Relaxed point defects in C5Ti2Sc4 (C2/m)

Each is one defect in a periodic cell, named by the atoms that it adds and removes. Nearby atoms may have rearranged, and its site needn't be the most stable one. Unless it was free, the lattice is the bulk crystal's, which may come from another functional.

O in place of one C atom (C24OSc20Ti10, net moment 1.8 μB), relaxed in r2SCAN:
55
Lattice="-7.6657 0 5.4044 1.1581 4.8899 -10.5337 2.3161 0 -21.0675" pbc="T T T"
Sc 2.328 3.087 -25.028
C 0.481 3.375 -23.648
Sc 1.446 1.779 -22.333
Sc -1.411 3.139 -22.289
Ti 1.158 4.882 -22.17
Ti -4.412 4.825 -21.964
C -0.52 1.487 -20.995
C -0.498 4.888 -20.987
C -3.376 3.403 -20.926
Sc 0.345 3.094 -19.761
Sc -2.477 1.742 -19.671
O 1.318 1.743 -18.42
C -1.494 3.356 -18.382
C -4.366 1.515 -18.317
Sc -0.536 1.742 -17.066
Sc -3.378 3.091 -16.978
Ti -3.657 0.003 -16.852
C 0.345 0.004 -15.764
C 0.321 3.384 -15.81
C -2.515 1.486 -15.718
C -2.515 4.887 -15.718
C -5.351 3.384 -15.626
Ti 1.478 4.882 -14.67
Ti -1.373 0.003 -14.584
Sc 1.19 1.779 -14.508
Sc -1.651 3.091 -14.458
Sc -4.494 1.742 -14.371
C -0.664 1.515 -13.119
C -3.536 3.356 -13.055
Sc -2.552 1.742 -11.766
Sc 0.308 3.087 -11.813
Sc -5.375 3.094 -11.675
C -1.653 3.403 -10.511
C -4.51 1.487 -10.441
C -4.532 4.888 -10.449
Ti -0.618 4.825 -9.472
Ti -3.302 0.001 -9.255
Sc -0.788 1.791 -9.22
Sc -3.619 3.139 -9.147
C -2.675 1.513 -7.851
C 0.16 3.431 -7.887
C -5.511 3.375 -7.789
Sc -1.718 3.165 -6.528
Sc -4.533 1.796 -6.445
Ti -1.991 0 -6.337
C -0.854 1.476 -5.254
C -3.673 3.411 -5.184
C -6.492 1.476 -5.115
Ti -5.355 0 -4.032
Sc -2.813 1.796 -3.924
Sc -5.628 3.165 -3.84
C -4.671 1.513 -2.518
Ti -4.044 0.001 -1.113
Sc -6.558 1.791 -1.149
C -0.025 0.004 -0.009
